Relaxed structures from a DFT study of an O vacancy near the interface of Al2O3 on 4H-SiC(0001)

They can include metastable forms and reference structures, such as a clean host or a free molecule. Learned potentials proposed many of the starting structures, and made any amorphous part.

A periodic cell (Al50C75H4O80Si75), relaxed in HSE06:
284
Lattice="11.0974 0 0 -0.4268 11.0892 0 0.2194 0.2714 24.2736" pbc="T T T"
C 8.159 0.791 0.119
C 10.308 3.077 0.23
C 7.295 3.738 0.216
C 4.264 4.431 0.183
C 6.47 6.648 0.227
C 0.42 8.201 0.209
C 5.572 9.619 0.184
C 0.042 0.086 0.281
C 5.157 1.51 0.321
C 3.414 7.509 0.272
C 8.663 8.905 0.254
C 2.571 10.472 0.268
C 2.196 2.33 0.372
C 1.274 5.229 0.371
C 9.444 5.971 0.431
Si 6.469 0.258 0.807
Si 8.589 2.513 0.795
Si 5.59 3.263 0.85
Si 4.723 6.185 0.771
Si 6.879 8.394 0.796
Si 0.442 1.834 0.886
Si 7.715 5.441 0.907
Si 1.688 7.009 0.868
Si 3.905 9.203 0.902
Si 0.858 9.893 0.882
Si 8.985 10.676 0.852
Si 3.473 1.065 0.985
Si 2.618 4.048 1.007
Si 9.898 7.694 0.992
Si 10.69 4.734 1.062
C 6.456 0.291 2.726
C 8.586 2.516 2.727
C 4.722 6.22 2.708
C 6.894 8.433 2.715
C 3.459 1.053 2.829
C 0.477 1.798 2.78
C 5.589 3.264 2.754
C 7.719 5.465 2.792
C 1.737 6.963 2.775
C 9.868 7.701 2.846
C 3.877 9.2 2.776
C 0.901 9.921 2.774
C 9.01 10.663 2.753
C 2.604 4.02 2.851
C 10.705 4.737 2.89
Si 1.743 0.553 3.419
Si 9.856 1.298 3.395
Si 6.879 2.023 3.367
Si 3.9 2.784 3.437
Si 8.983 4.229 3.435
Si 6.005 4.992 3.39
Si 3.034 5.755 3.417
Si 8.147 7.199 3.409
Si 5.173 7.944 3.359
Si 2.174 8.687 3.411
Si 10.287 9.437 3.417
Si 7.304 10.157 3.377
Si 4.332 10.906 3.413
Si 0.897 3.506 3.464
Si 0.049 6.475 3.463
C 1.75 0.552 5.306
C 9.86 1.299 5.295
C 6.873 2.027 5.275
C 3.893 2.775 5.319
C 0.903 3.506 5.338
C 8.997 4.242 5.32
C 6.011 4.994 5.288
C 3.035 5.74 5.309
C 0.049 6.47 5.338
C 8.149 7.207 5.301
C 5.168 7.946 5.269
C 2.18 8.684 5.304
C 10.29 9.437 5.304
C 7.302 10.159 5.277
C 4.318 10.904 5.3
Si 6.452 0.302 5.914
Si 3.461 1.045 5.926
Si 0.471 1.78 5.938
Si 8.571 2.519 5.929
Si 5.605 3.268 5.92
Si 2.612 4.01 5.94
Si 10.711 4.74 5.946
Si 7.719 5.484 5.926
Si 4.743 6.229 5.925
Si 1.757 6.963 5.947
Si 9.858 7.708 5.929
Si 6.87 8.44 5.918
Si 3.891 9.177 5.921
Si 0.901 9.915 5.931
Si 9.004 10.662 5.919
C 6.444 0.299 7.799
C 3.462 1.047 7.808
C 0.478 1.778 7.82
C 8.568 2.522 7.817
C 5.609 3.273 7.807
C 2.614 4.006 7.824
C 10.714 4.739 7.827
C 7.731 5.49 7.807
C 4.745 6.228 7.815
C 1.757 6.953 7.83
C 9.861 7.71 7.805
C 6.868 8.441 7.806
C 3.887 9.178 7.816
C 0.906 9.907 7.814
C 9.004 10.663 7.804
Si 8.139 0.793 8.441
Si 5.175 1.544 8.423
Si 2.19 2.279 8.447
Si 10.28 3.005 8.436
Si 4.326 4.499 8.442
Si 9.436 5.99 8.445
Si 8.574 8.937 8.44
Si 10.721 11.134 8.435
Si 7.309 3.781 8.459
Si 1.327 5.227 8.463
Si 6.457 6.714 8.455
Si 3.463 7.455 8.456
Si 0.471 8.18 8.451
Si 5.594 9.667 8.46
Si 2.608 10.415 8.451
C 8.119 0.788 10.338
C 5.176 1.556 10.294
C 10.269 2.99 10.313
C 4.328 4.493 10.336
C 9.455 6.007 10.316
C 6.463 6.711 10.339
C 0.481 8.166 10.342
C 8.572 8.944 10.318
C 10.728 11.12 10.317
C 2.198 2.285 10.356
C 7.319 3.804 10.376
C 1.326 5.209 10.369
C 3.454 7.45 10.353
C 5.584 9.661 10.366
C 2.607 10.427 10.354
Si 0.473 1.766 10.897
Si 8.555 2.511 10.899
Si 5.619 3.269 10.928
Si 2.626 4.008 10.949
Si 10.683 4.728 10.942
Si 4.762 6.226 10.943
Si 9 10.662 10.911
Si 6.404 0.302 10.976
Si 3.488 1.069 10.952
Si 7.783 5.552 11.036
Si 1.751 6.926 10.968
Si 9.856 7.728 10.96
Si 6.873 8.428 10.997
Si 3.876 9.173 10.959
Si 0.906 9.882 10.951
H 0.496 1.723 12.372
H 4.732 6.199 12.434
O 10.562 4.653 12.523
O 9.093 10.744 12.545
O 6.186 0.364 12.608
O 3.634 1.155 12.626
O 8.444 2.456 12.562
O 5.604 3.185 12.6
O 2.784 4.021 12.629
O 1.837 6.883 12.63
O 9.754 7.905 12.613
O 6.915 8.299 12.595
O 3.753 9.272 12.611
O 0.888 9.675 12.595
O 7.991 5.729 12.661
Al 8.118 7.436 13.549
Al 4.256 10.85 13.479
Al 4.004 2.885 13.568
Al 6.908 2.351 13.741
Al 9.361 4.076 13.664
Al 2.021 8.499 13.668
Al 10.185 9.441 13.691
Al 9.582 1.034 13.766
Al 2.568 5.417 13.931
O 10.336 2.607 14.152
O 10.503 11.118 14.421
O 7.968 1.025 14.599
O 5.13 1.915 14.632
O 7.739 3.767 14.584
O 8.711 8.912 14.612
O 2.73 10.155 14.604
O 3.934 4.377 14.739
O 2.892 7.083 14.718
O 2.058 1.699 14.843
O 0.493 8.79 14.794
Al 1.112 11.076 14.895
O 1.274 4.552 14.953
Al 0.724 2.801 15.056
O 9.774 5.198 15.058
O 5.17 10.447 15.129
O 7.649 6.822 15.238
Al 7.963 5.135 15.717
Al 6.693 11.181 15.776
Al 0.147 5.479 15.974
Al 3.846 9.6 16.046
Al 8.161 8.387 16.214
Al 4.75 1.377 16.26
Al 4.43 4.361 16.431
Al 2.854 7.146 16.474
O 0.987 6.88 16.607
Al 0.382 8.59 16.607
O 11.021 2.402 16.651
O 0.654 10.767 16.664
O 6.218 4.352 16.767
O 4.537 7.992 16.815
O 2.326 8.87 16.837
O 6.411 1.381 16.888
O 7.374 10.013 16.895
O 3.501 11.097 17.037
O 4.018 2.745 17.139
O 9.717 8.47 17.144
O 8.876 5.065 17.32
O 3.25 5.525 17.268
O 0.333 4.725 17.644
Al 0.378 1.036 17.69
Al 6.864 2.936 17.706
Al 10.048 3.566 17.736
O 7.296 7.456 17.713
Al 1.961 10.386 17.837
O 8.556 2.615 18.082
Al 5.628 7.771 18.2
Al 1.877 5.161 18.416
Al 8.646 6.486 18.358
Al 3.129 2.001 18.511
O 0.602 9.034 18.599
O 9.777 11.208 18.59
Al 7.105 10.291 18.676
O 5.528 9.47 18.89
Al 9.912 9.111 18.963
O 10.675 2.575 19.202
O 2.354 3.541 19.189
Al 9.165 1.419 19.379
O 6.181 3.464 19.366
O 9.817 7.258 19.419
O 2.666 10.034 19.38
O 7.407 0.788 19.511
O 4.588 1.182 19.486
O 5.36 6.457 19.513
O 8.205 9.321 19.606
O 1.691 6.428 19.691
Al 4.301 10.474 19.682
O 8.136 5.523 19.765
Al 1.776 8.403 19.843
Al 6.48 5.121 19.944
Al 1.011 2.857 20.136
Al 5.852 2.086 20.466
O 3.392 8.139 20.582
Al 9.421 6.301 20.919
O 1.515 1.361 21.024
O 10.217 9.695 20.975
Al 4.423 6.892 21.055
O 9.606 1.167 21.198
O 0.656 4.186 21.204
Al 1.492 5.815 21.436
Al 8.516 9.191 21.406
O 4.507 10.32 21.446
Al 11.138 0.27 21.491
O 1.372 9.048 21.527
O 4.398 2.571 21.617
O 3.409 5.48 21.611
O 11.007 6.836 21.74
O 8.272 7.407 21.71
O 7.174 2.335 21.786
O 6.441 5.149 21.78
O 5.721 7.872 21.857
O 9.229 4.697 22.02
Al 3.026 9.327 22.04
O 7.261 10.357 21.965
Al 2.973 1.443 22.13
Al 8.239 0.945 22.37
Al 7.642 3.953 22.521
Al -0.021 8.524 22.53
Al 5.748 9.59 22.493
Al 3.92 4.074 22.63
Al 6.881 6.784 22.572
Al 10.818 4.229 22.75
O 2.746 10.961 23.039
O 0.384 0.362 23.141
O 3.526 8.053 23.133
O 9.35 9.144 23.131
O 2.592 2.813 23.19
O 1.218 5.263 23.232
H 5.353 1.779 23.501
H 9.714 6.291 23.617

A periodic cell (Al100C150H8O161Si150, charge +2), relaxed in HSE06:
569
Lattice="10.6706 11.0892 0 -11.5242 11.0892 0 0.2194 0.2714 24.2736" pbc="T T T"
C -3.355 11.868 0.132
C 7.739 11.877 0.102
C -0.783 3.081 0.234
C -3.794 3.741 0.217
C 4.238 4.425 0.154
C -4.63 6.654 0.207
C 0.425 8.209 0.2
C -5.525 9.614 0.187
C 5.583 9.619 0.181
C -1.21 14.16 0.232
C -4.23 14.811 0.214
C 3.845 15.531 0.172
C -5.048 17.73 0.225
C 0.004 19.297 0.183
C 0.038 0.109 0.28
C -7.669 7.511 0.293
C 3.419 7.516 0.268
C -2.435 8.907 0.256
C -8.547 10.49 0.294
C 2.584 10.48 0.271
C -0.379 11.171 0.298
C -6.378 12.596 0.296
C 4.74 12.603 0.315
C -2.867 19.98 0.268
C 2.183 2.328 0.419
C 1.277 5.233 0.376
C -1.649 5.975 0.427
C 1.781 13.428 0.36
C 0.85 16.322 0.366
C -2.076 17.054 0.424
Si -2.503 2.513 0.793
Si -6.363 6.184 0.775
Si 4.719 6.182 0.759
Si -4.213 8.391 0.798
Si 6.879 8.387 0.808
Si 8.983 10.673 0.844
Si -5.057 11.343 0.801
Si 6.049 11.348 0.802
Si -2.928 13.596 0.802
Si -5.949 14.351 0.831
Si 5.17 14.355 0.844
Si 0.432 1.842 0.923
Si -3.379 5.446 0.899
Si 1.692 7.015 0.864
Si -7.18 9.203 0.921
Si 3.915 9.207 0.902
Si -10.259 9.902 0.888
Si 0.87 9.895 0.886
Si -2.101 10.666 0.874
Si 0.029 12.921 0.886
Si -3.805 16.522 0.905
Si 1.268 18.099 0.866
Si 2.613 4.053 1.029
Si -1.193 7.696 0.986
Si -8.052 12.166 1.001
Si 3.056 12.161 0.983
Si 2.201 15.141 0.998
Si -1.623 18.778 0.99
Si -0.406 4.74 1.063
Si -0.828 15.821 1.06
C -2.507 2.514 2.725
C -6.369 6.224 2.709
C 4.726 6.218 2.7
C -4.201 8.433 2.716
C 6.897 8.429 2.721
C 9.015 10.662 2.748
C -5.067 11.383 2.721
C 6.037 11.381 2.722
C -2.932 13.603 2.727
C -5.937 14.352 2.74
C 5.168 14.357 2.749
C 0.476 1.802 2.803
C -3.375 5.47 2.787
C 1.742 6.965 2.772
C -1.224 7.704 2.842
C -7.219 9.211 2.786
C 3.885 9.201 2.776
C -10.2 9.924 2.775
C 0.91 9.921 2.776
C -2.082 10.662 2.764
C -8.06 12.144 2.839
C 3.04 12.146 2.826
C 0.06 12.888 2.778
C 2.184 15.114 2.845
C -3.8 16.55 2.788
C 1.317 18.058 2.771
C -1.646 18.788 2.842
C 2.607 4.023 2.866
C -0.388 4.739 2.891
C -0.812 15.826 2.888
Si -1.243 1.296 3.403
Si -2.111 4.23 3.433
Si -5.086 4.993 3.39
Si 3.039 5.759 3.419
Si -2.944 7.2 3.409
Si -5.919 7.946 3.363
Si 5.178 7.941 3.36
Si -8.922 8.691 3.415
Si 2.182 8.687 3.41
Si -0.801 9.436 3.419
Si -3.79 10.158 3.379
Si 7.309 10.156 3.377
Si -6.76 10.912 3.424
Si 4.34 10.907 3.411
Si -9.78 11.645 3.429
Si 1.326 11.642 3.417
Si -1.659 12.387 3.396
Si -4.642 13.114 3.362
Si 6.457 13.113 3.365
Si -7.62 13.876 3.444
Si 3.48 13.876 3.434
Si -2.534 15.317 3.434
Si -5.516 16.078 3.384
Si 2.614 16.847 3.416
Si -3.37 18.284 3.408
Si -1.238 20.525 3.421
Si 0.899 3.51 3.476
Si 0.053 6.477 3.462
Si 0.48 14.596 3.46
Si -0.37 17.564 3.464
C -1.234 1.296 5.302
C 0.909 3.507 5.346
C -2.096 4.24 5.321
C -5.081 4.995 5.288
C 3.043 5.741 5.31
C 0.054 6.469 5.337
C -2.944 7.209 5.302
C -5.925 7.949 5.273
C 5.176 7.943 5.271
C -8.912 8.688 5.308
C 2.187 8.683 5.301
C -0.8 9.436 5.305
C -3.792 10.16 5.28
C 7.309 10.158 5.279
C -6.773 10.906 5.307
C 4.327 10.903 5.299
C -9.768 11.642 5.315
C 1.333 11.641 5.303
C -1.656 12.388 5.295
C -4.646 13.116 5.273
C 6.452 13.116 5.275
C -7.624 13.864 5.323
C 3.473 13.866 5.316
C 0.484 14.596 5.334
C -2.519 15.33 5.318
C -5.507 16.08 5.284
C 2.615 16.832 5.31
C -0.369 17.561 5.339
C -3.365 18.294 5.301
C -1.229 20.525 5.308
Si 0.474 1.781 5.944
Si 2.62 4.013 5.941
Si -0.382 4.74 5.948
Si -3.373 5.484 5.924
Si -6.348 6.231 5.926
Si 4.75 6.226 5.924
Si 1.762 6.963 5.943
Si -1.233 7.709 5.927
Si -4.223 8.441 5.923
Si 6.88 8.438 5.918
Si -7.199 9.18 5.928
Si 3.898 9.175 5.918
Si 0.91 9.915 5.928
Si -2.086 10.662 5.916
Si 9.009 10.661 5.924
Si -5.066 11.392 5.917
Si 6.033 11.391 5.915
Si -8.057 12.136 5.933
Si 3.043 12.134 5.922
Si 0.055 12.868 5.932
Si -2.947 13.608 5.925
Si 8.148 13.606 5.933
Si -5.913 14.357 5.921
Si 5.184 14.358 5.918
Si 2.193 15.1 5.936
Si -0.804 15.83 5.941
Si -3.798 16.57 5.923
Si 1.337 18.055 5.95
Si -1.659 18.798 5.933
Si 0.479 21.006 5.936
C 0.481 1.779 7.828
C 2.624 4.007 7.825
C -0.377 4.736 7.83
C -3.361 5.489 7.806
C 4.755 6.222 7.815
C 1.763 6.951 7.824
C -1.23 7.71 7.803
C -4.227 8.443 7.817
C 6.881 8.439 7.81
C -7.201 9.184 7.828
C 3.893 9.175 7.813
C 0.915 9.905 7.811
C -2.086 10.662 7.802
C 9.013 10.66 7.812
C -5.074 11.39 7.806
C 6.027 11.386 7.804
C -8.056 12.138 7.817
C 3.044 12.135 7.806
C 0.062 12.866 7.813
C -2.949 13.611 7.816
C 8.146 13.604 7.827
C -5.909 14.36 7.81
C 5.189 14.361 7.806
C 2.194 15.097 7.821
C -0.8 15.831 7.822
C -3.785 16.576 7.808
C 4.326 17.321 7.818
C 1.34 18.049 7.837
C -1.655 18.802 7.816
C 0.485 20.999 7.822
Si -0.814 3.004 8.446
Si -1.656 5.99 8.437
Si 3.468 7.449 8.447
Si 0.479 8.178 8.445
Si -2.516 8.935 8.437
Si 2.615 10.415 8.447
Si -0.367 11.133 8.427
Si -3.378 11.879 8.436
Si -6.342 12.635 8.428
Si 4.756 12.631 8.421
Si -9.33 13.374 8.446
Si 1.774 13.368 8.44
Si -1.229 14.095 8.419
Si -7.189 15.586 8.448
Si 3.906 15.591 8.435
Si -2.08 17.078 8.442
Si -0.798 22.226 8.441
Si 1.336 5.227 8.457
Si -4.632 6.713 8.458
Si 8.584 8.94 8.452
Si -5.496 9.675 8.476
Si 5.599 9.661 8.452
Si -8.486 10.417 8.456
Si 7.722 11.872 8.453
Si -4.212 14.868 8.457
Si 6.889 14.868 8.455
Si 0.91 16.32 8.456
Si -5.06 17.801 8.451
Si 3.047 18.55 8.462
Si 0.053 19.276 8.459
C -0.83 2.988 10.333
C -1.637 6.004 10.304
C -4.623 6.707 10.349
C 3.459 7.437 10.341
C 0.49 8.161 10.337
C -2.519 8.942 10.314
C 8.586 8.951 10.347
C -0.36 11.118 10.31
C -3.395 11.875 10.335
C -6.345 12.646 10.304
C 4.758 12.643 10.295
C -1.234 14.082 10.292
C 3.907 15.586 10.329
C -2.062 17.092 10.317
C -5.051 17.794 10.335
C -0.788 22.218 10.329
C 1.338 5.206 10.36
C 5.587 9.647 10.353
C -5.502 9.678 10.408
C -8.49 10.431 10.364
C 2.614 10.425 10.355
C 7.705 11.854 10.365
C -9.324 13.382 10.351
C 1.781 13.374 10.351
C -4.203 14.883 10.383
C 6.898 14.888 10.373
C -7.185 15.577 10.354
C 0.909 16.308 10.365
C 3.043 18.554 10.364
C 0.064 19.269 10.362
Si 0.484 1.776 10.908
Si -0.399 4.736 10.93
Si 4.77 6.226 10.944
Si -1.233 7.722 10.945
Si 3.877 9.155 10.938
Si 0.912 9.877 10.945
Si -2.085 10.656 10.901
Si 9.032 10.665 10.947
Si -8.041 12.164 10.939
Si 0.058 12.852 10.885
Si -2.94 13.598 10.854
Si 8.118 13.587 10.906
Si 5.197 14.36 10.914
Si 2.206 15.099 10.933
Si -0.826 15.815 10.929
Si 4.344 17.315 10.944
Si 2.632 4.008 10.955
Si -3.297 5.539 11.027
Si 1.759 6.918 10.963
Si -4.209 8.424 11.004
Si 6.875 8.422 10.991
Si -7.215 9.194 10.979
Si -5.108 11.416 10.999
Si 5.972 11.371 10.974
Si 3.07 12.157 10.954
Si -5.905 14.351 10.954
Si -3.737 16.631 11.022
Si 1.338 18.024 10.958
Si -1.656 18.81 10.961
Si 0.48 20.99 10.971
H 0.531 1.712 12.383
H 4.746 6.207 12.435
H 0.075 12.811 12.361
H 4.307 17.281 12.437
O -0.489 4.707 12.512
O -1.999 10.724 12.535
O -3.019 13.537 12.522
O -0.945 15.724 12.512
O 2.793 4.013 12.645
O 1.849 6.863 12.626
O -1.337 7.884 12.598
O -4.165 8.272 12.6
O 6.915 8.285 12.59
O 3.742 9.219 12.591
O -7.369 9.328 12.641
O 0.884 9.661 12.592
O 9.235 10.777 12.629
O 5.727 11.382 12.594
O 3.211 12.245 12.636
O -7.923 12.266 12.604
O 7.948 13.489 12.564
O 5.175 14.301 12.588
O 2.355 15.122 12.616
O 1.432 18.008 12.625
O -1.762 18.975 12.623
O 0.441 20.822 12.643
O -3.048 5.675 12.665
O -5.304 11.585 12.658
O -5.918 14.225 12.654
O -3.537 16.788 12.655
Al 4.23 10.787 13.434
Al 3.589 14.013 13.544
Al -3.436 18.465 13.528
Al -1.759 4.22 13.62
Al -2.953 7.436 13.556
Al -6.864 11.024 13.611
Al -4.519 13.342 13.593
Al -7.549 13.931 13.584
Al -2.148 15.112 13.626
Al 1.765 19.674 13.584
Al 2.024 8.449 13.658
Al -0.874 9.392 13.671
Al -1.436 20.49 13.689
Al -1.904 12.071 13.761
Al 9.02 12.23 13.766
Al 6.443 13.529 13.784
Al 2.551 5.38 13.949
Al 2.131 16.537 13.896
O -0.818 2.678 14.053
O -1.173 13.657 14.14
O -0.565 11.079 14.403
O -3.792 14.77 14.544
O -3.353 3.823 14.585
O -2.346 8.897 14.607
O 2.717 10.107 14.569
O -3.536 12.081 14.584
O 7.452 12.157 14.625
O -2.846 19.915 14.602
O 2.909 7.028 14.732
O -8.372 10.16 14.657
O -6.721 12.759 14.713
O 4.721 13.114 14.65
O 3.492 15.519 14.716
O 2.465 18.233 14.697
O 3.906 4.278 14.8
O 0.497 8.691 14.763
O -9.684 12.681 14.816
Al 1.14 11.038 14.855
O 10.13 11.254 14.941
O 1.641 12.753 14.883
O 0.843 15.614 14.916
O -0.003 20.179 14.877
Al 0.626 2.815 15.022
O 1.248 4.535 14.964
O -1.324 5.288 15.023
Al -10.072 10.963 14.968
Al 0.311 13.862 15.036
O -1.78 16.265 15.012
O -5.895 10.347 15.133
O 5.117 10.465 15.087
O -3.476 6.846 15.23
O -3.934 17.851 15.219
Al -3.588 16.162 15.633
Al -3.129 5.178 15.727
Al -4.425 11.153 15.745
Al 6.624 11.149 15.756
Al -0.302 16.514 15.922
Al 0.131 5.493 15.987
Al 3.827 9.608 16.043
Al -7.24 9.588 16.054
Al -2.916 8.384 16.204
Al 4.298 12.479 16.225
Al -3.435 19.391 16.189
Al 4 15.485 16.399
Al 2.877 7.151 16.488
Al -6.88 12.486 16.452
Al -7.099 15.45 16.478
O 0.519 17.951 16.466
Al 2.413 18.228 16.451
O -0.315 2.416 16.568
Al 0.407 8.592 16.588
O 0.636 10.648 16.59
O -0.536 13.447 16.629
Al -0.07 19.607 16.602
O 1.013 6.857 16.664
Al 10.113 11.758 16.712
O -5.287 15.465 16.73
O 5.774 15.488 16.743
O -6.607 7.988 16.816
O 2.33 8.861 16.815
O 7.299 9.9 16.794
O 4.558 8.025 16.854
O -8.837 8.854 16.863
O -3.677 10.023 16.86
O -10.488 10.916 16.853
O 5.956 12.447 16.892
O -5.133 12.466 16.853
O 3.477 11.118 16.98
O -7.648 11.047 17.099
O 3.628 13.869 17.141
O -1.828 19.511 17.081
O -1.361 8.439 17.157
O -2.696 15.998 17.246
O 2.781 16.615 17.245
O -2.167 5.153 17.289
O 3.283 5.535 17.291
O -7.349 13.9 17.438
Al -0.118 11.993 17.529
O 0.358 4.667 17.624
Al -4.619 14.031 17.551
O -0.101 15.795 17.606
Al -1.09 3.597 17.748
O -3.813 7.492 17.712
Al 6.341 14.05 17.675
Al -1.467 14.6 17.732
O -4.221 18.454 17.732
Al -9.164 10.34 17.83
Al 1.968 10.42 17.84
O 9.066 11.386 18.107
O -2.998 13.673 18.13
O 8.013 13.874 18.101
Al -5.505 7.757 18.2
Al 5.663 7.827 18.236
Al -3.042 17.297 18.346
Al 1.863 5.198 18.387
Al -2.452 6.524 18.363
O 1.459 12.159 18.373
Al 1.443 16.211 18.415
O -1.326 11.18 18.537
O 0.629 9.08 18.622
Al -3.941 10.205 18.624
Al 7.366 10.402 18.598
Al 2.876 13.185 18.59
O 0.111 19.955 18.604
O -5.544 9.488 18.849
O 5.724 9.509 18.92
Al -1.635 19.724 18.873
Al -1.148 9.061 18.985
O -0.544 2.665 19.248
O 2.38 3.554 19.19
O -0.86 13.695 19.229
O 1.945 14.624 19.202
O 2.81 9.956 19.285
Al 8.629 12.669 19.333
Al -7.507 13.78 19.329
O 5.694 14.543 19.349
O -1.763 18.016 19.319
O -5.692 6.38 19.441
O -1.256 7.242 19.436
Al -2.24 12.476 19.382
O -5.581 14.443 19.392
O 5.343 6.441 19.547
O -8.666 10.258 19.47
O -3.96 11.798 19.475
O 4.18 12.266 19.485
O -2.865 9.282 19.606
O 8.403 9.309 19.588
O 6.903 11.943 19.569
O -6.675 12.122 19.641
O 1.692 6.46 19.665
Al -6.919 10.207 19.74
Al 4.417 10.459 19.658
O 1.257 17.485 19.684
O -2.944 5.516 19.754
Al 1.828 8.444 19.826
O -3.499 16.375 19.761
Al 1.4 19.429 19.783
Al -4.589 5.079 19.94
O -7.5 8.187 19.936
Al -5.168 16.138 20.016
Al 0.952 2.908 20.061
Al 0.601 13.906 20.139
Al -5.158 12.825 20.247
Al 5.512 13.125 20.436
O 3.394 8.152 20.626
Al -1.676 6.291 20.93
Al -6.704 6.941 20.851
O -10.143 12.445 20.904
Al -2.147 17.237 20.923
O -0.882 9.665 20.982
Al 4.419 6.923 21.102
O 9.135 12.169 21.109
O 1.116 12.443 21.057
O -1.161 20.727 21.128
O 0.682 4.205 21.198
O -1.874 12.193 21.201
O 0.247 15.249 21.205
O -7.639 13.836 21.274
Al 1.475 5.858 21.41
Al -2.593 9.166 21.412
Al 8.579 9.162 21.421
O 4.542 10.331 21.439
Al 1.041 16.902 21.433
O 1.385 9.139 21.506
O -6.71 10.161 21.507
Al -0.321 11.311 21.506
Al 10.659 11.371 21.507
O 1.135 19.78 21.532
O 3.37 5.544 21.598
O 3.992 13.685 21.594
O 2.977 16.663 21.579
O -3.259 18.436 21.619
O -0.076 6.86 21.747
O -2.844 7.387 21.717
O -4.297 13.346 21.743
O -0.587 17.862 21.695
O -4.641 5.107 21.772
O -5.418 7.82 21.772
O 6.785 13.428 21.788
O -5.104 16.194 21.82
O 5.743 7.866 21.87
O -3.891 10.328 21.943
O 7.297 10.315 21.939
O -1.843 4.694 22.02
Al 3.045 9.364 22.045
O -2.299 15.708 22.01
Al -8.789 12.598 22.08
Al 2.593 12.561 22.137
Al -8.173 9.46 22.296
Al 7.807 12.011 22.346
Al -3.214 11.954 22.415
Al -3.431 3.947 22.53
Al -4.261 6.752 22.541
Al -0.006 8.555 22.516
Al -5.399 9.504 22.509
Al 5.772 9.586 22.491
Al -3.892 14.993 22.531
Al -0.439 19.537 22.495
Al 3.733 4.118 22.603
Al 3.522 15.214 22.594
Al -4.628 17.858 22.573
Al -0.253 4.228 22.753
Al -0.684 15.284 22.753
O 2.774 10.985 23.045
O -8.473 11.065 23.042
O 0.393 0.513 23.137
O 3.536 8.071 23.131
O -1.764 9.161 23.129
O -2.2 20.152 23.149
O 2.558 2.801 23.247
O 1.258 5.248 23.228
O -7.482 8.143 23.164
O -0.057 11.42 23.16
O 2.184 13.934 23.18
O 0.784 16.371 23.224
H -6.206 12.848 23.472
H 4.935 12.877 23.495
H -1.376 6.295 23.613
H -1.8 17.369 23.609
